Relaxed structures: F-43m AlAs(110) on Fd-3m Si(100)

4 cells of AlAs(110) on 6 of Si(100), with [1-10] along [011]; the film is strained by +1.7% and −4.2% in the plane and +0.2% along its normal. The learned potential PET-MAD placed the film on the substrate, for up to three pairs of terminations. DFT then relaxed up to 6 Å on each side of the interface, with the rest of the substrate held and the rest of the film rigid, and the same atoms of each slab alone.

The interface (36 Al, 36 As, 12 H and 102 Si atoms), relaxed in r2SCAN+rVV10:
186
Lattice="7.6806 0 0 0 11.5209 0 0 0 56" pbc="T T F"
H 1.923 1.66 7.346
H 5.763 1.66 7.346
H 1.923 5.5 7.346
H 5.763 5.5 7.346
H 1.923 9.34 7.346
H 5.763 9.34 7.346
H 1.915 3.691 8.496
H 5.755 3.691 8.496
H 1.915 7.531 8.496
H 5.755 7.531 8.496
H 1.915 11.371 8.496
H 5.755 11.371 8.496
Si 1.92 2.223 8.72
Si 5.76 2.223 8.72
Si 1.92 6.063 8.72
Si 5.76 6.063 8.72
Si 1.92 9.904 8.72
Si 5.76 9.904 8.72
Si 3.839 1.896 10.011
Si 7.679 1.896 10.011
Si 3.839 5.736 10.011
Si 7.679 5.736 10.011
Si 3.839 9.576 10.011
Si 7.679 9.576 10.011
Si 0 3.818 11.367
Si 3.841 3.818 11.367
Si 0 7.658 11.367
Si 3.841 7.658 11.367
Si 0 11.498 11.367
Si 3.841 11.498 11.367
Si 1.92 0.002 12.723
Si 5.76 0.002 12.723
Si 1.92 3.842 12.723
Si 5.76 3.842 12.723
Si 1.92 7.683 12.723
Si 5.76 7.683 12.723
Si 1.92 1.92 14.078
Si 5.76 1.92 14.078
Si 1.92 5.76 14.078
Si 5.76 5.76 14.078
Si 1.92 9.601 14.078
Si 5.76 9.601 14.078
Si 0 1.92 15.436
Si 3.84 1.92 15.436
Si 0 5.76 15.436
Si 3.84 5.76 15.436
Si 0 9.601 15.436
Si 3.84 9.601 15.436
Si 0 0 16.794
Si 3.84 0 16.794
Si 0 3.84 16.794
Si 3.84 3.84 16.794
Si 0 7.681 16.794
Si 3.84 7.681 16.794
Si 1.92 0 18.151
Si 5.76 0 18.151
Si 1.92 3.84 18.151
Si 5.76 3.84 18.151
Si 1.92 7.681 18.151
Si 5.76 7.681 18.151
Si 1.92 1.92 19.509
Si 5.76 1.92 19.509
Si 1.92 5.76 19.509
Si 5.76 5.76 19.509
Si 1.92 9.601 19.509
Si 5.76 9.601 19.509
Si 0 1.92 20.867
Si 3.84 1.92 20.867
Si 0 5.76 20.867
Si 3.84 5.76 20.867
Si 0 9.601 20.867
Si 3.84 9.601 20.867
Si 0 0 22.225
Si 3.84 0 22.225
Si 0 3.84 22.225
Si 3.84 3.84 22.225
Si 0 7.681 22.225
Si 3.84 7.681 22.225
Si 1.92 0 23.582
Si 5.76 0 23.582
Si 1.92 3.84 23.582
Si 5.76 3.84 23.582
Si 1.92 7.681 23.582
Si 5.76 7.681 23.582
Si 1.92 1.92 24.94
Si 5.76 1.92 24.94
Si 1.92 5.76 24.94
Si 5.76 5.76 24.94
Si 1.92 9.601 24.94
Si 5.76 9.601 24.94
Si 0 1.867 26.274
Si 3.836 1.994 26.268
Si 3.841 5.728 26.304
Si 0 9.626 26.28
Si 3.84 9.582 26.333
Si 0.006 5.767 26.353
Si 3.822 0.096 27.566
Si 0.016 3.736 27.631
Si 3.801 3.837 27.742
Si 3.884 7.604 27.681
Si 0.021 7.77 27.671
Si 7.646 11.512 27.691
Si 5.67 0.046 28.993
Si 5.797 3.871 29.002
Si 1.949 7.627 29.018
Si 1.947 11.515 28.974
Si 1.851 3.738 29.136
Si 5.805 7.728 29.077
Si 2.652 9.625 30.109
Si 1.229 5.695 30.247
Si 6.479 5.744 30.189
Si 5.074 9.679 30.285
Si 5.731 1.996 30.403
Si 1.885 1.746 30.544
As 7.502 1.475 31.983
As 3.93 1.584 31.989
Al 1.886 9.161 32.288
Al 5.619 11.045 32.269
Al 5.763 6.157 32.435
Al 1.774 6.04 32.58
As 3.734 7.449 32.609
As 7.645 7.71 32.655
Al 7.575 2.894 34.194
Al 3.833 2.981 34.183
As 1.834 4.336 34.321
As 5.735 4.489 34.275
As 1.924 10.298 34.465
As 5.69 10.234 34.566
Al 3.789 8.718 34.655
Al 7.672 8.849 34.734
As 7.621 1.614 36.343
As 3.799 1.669 36.329
Al 1.893 0.177 36.444
Al 1.864 5.748 36.385
Al 5.716 5.775 36.399
Al 5.688 0.171 36.475
As 3.786 7.218 36.528
As 7.636 7.237 36.522
Al 3.791 2.962 38.434
Al 7.631 2.962 38.434
As 1.872 4.438 38.434
As 5.712 4.438 38.434
Al 3.791 8.722 38.434
Al 7.631 8.722 38.434
As 1.872 10.198 38.434
As 5.712 10.198 38.434
Al 1.871 0.081 40.442
Al 5.711 0.081 40.442
As 3.792 1.558 40.442
As 7.632 1.558 40.442
Al 1.871 5.842 40.442
Al 5.711 5.842 40.442
As 3.792 7.318 40.442
As 7.632 7.318 40.442
Al 3.791 2.962 42.45
Al 7.631 2.962 42.45
As 1.872 4.438 42.45
As 5.712 4.438 42.45
Al 3.791 8.722 42.45
Al 7.631 8.722 42.45
As 1.872 10.198 42.45
As 5.712 10.198 42.45
Al 1.874 0.101 44.432
Al 5.714 0.101 44.432
Al 1.874 5.862 44.432
Al 5.714 5.862 44.432
As 3.794 1.59 44.478
As 7.635 1.59 44.478
As 3.794 7.35 44.478
As 7.635 7.35 44.478
As 1.877 4.432 46.434
As 5.718 4.432 46.434
As 1.877 10.192 46.434
As 5.718 10.192 46.434
Al 3.799 2.947 46.562
Al 7.639 2.947 46.562
Al 3.799 8.708 46.562
Al 7.639 8.708 46.562
Al 1.873 0.528 47.974
Al 5.713 0.528 47.974
Al 1.873 6.289 47.974
Al 5.713 6.289 47.974
As 3.794 1.733 48.693
As 7.634 1.733 48.693
As 3.794 7.493 48.693
As 7.634 7.493 48.693

The strained slab of F-43m AlAs(110) alone (36 Al and 36 As atoms), relaxed in r2SCAN+rVV10:
72
Lattice="7.6806 0 0 0 11.5209 0 0 0 30.24" pbc="T T F"
As 3.787 1.738 6.857
As 7.628 1.737 6.857
As 3.788 7.498 6.857
As 7.628 7.498 6.857
Al 1.867 0.521 7.571
Al 5.708 0.521 7.571
Al 1.867 6.282 7.571
Al 5.708 6.281 7.571
Al 3.789 2.947 8.997
Al 7.629 2.946 8.997
Al 3.788 8.707 8.997
Al 7.628 8.707 8.997
As 1.868 4.432 9.118
As 5.709 4.432 9.118
As 1.868 10.193 9.118
As 5.708 10.193 9.118
Al 1.868 0.098 11.126
Al 5.709 0.098 11.125
As 3.788 1.589 11.078
As 7.629 1.59 11.078
Al 1.868 5.859 11.125
Al 5.709 5.859 11.125
As 3.788 7.35 11.078
As 7.629 7.35 11.078
Al 3.787 2.966 13.111
Al 7.627 2.966 13.111
As 1.868 4.443 13.111
As 5.708 4.443 13.111
Al 3.787 8.727 13.111
Al 7.627 8.727 13.111
As 1.868 10.203 13.111
As 5.708 10.203 13.111
Al 1.867 0.086 15.119
Al 5.707 0.086 15.119
As 3.788 1.562 15.119
As 7.628 1.562 15.119
Al 1.867 5.846 15.119
Al 5.707 5.846 15.119
As 3.788 7.323 15.119
As 7.628 7.323 15.119
Al 3.787 2.966 17.126
Al 7.627 2.966 17.126
As 1.868 4.443 17.126
As 5.708 4.443 17.126
Al 3.787 8.727 17.126
Al 7.627 8.727 17.126
As 1.868 10.203 17.126
As 5.708 10.203 17.126
Al 1.87 0.106 19.109
Al 5.71 0.106 19.109
Al 1.87 5.866 19.109
Al 5.71 5.866 19.109
As 3.79 1.594 19.155
As 7.631 1.594 19.155
As 3.79 7.355 19.155
As 7.631 7.355 19.155
As 1.873 4.437 21.11
As 5.713 4.437 21.11
As 1.873 10.197 21.11
As 5.713 10.197 21.11
Al 3.794 2.952 21.239
Al 7.635 2.952 21.239
Al 3.794 8.713 21.239
Al 7.635 8.713 21.239
Al 1.868 0.533 22.651
Al 5.709 0.533 22.651
Al 1.868 6.293 22.651
Al 5.709 6.293 22.651
As 3.79 1.737 23.369
As 7.63 1.737 23.369
As 3.79 7.498 23.369
As 7.63 7.498 23.369
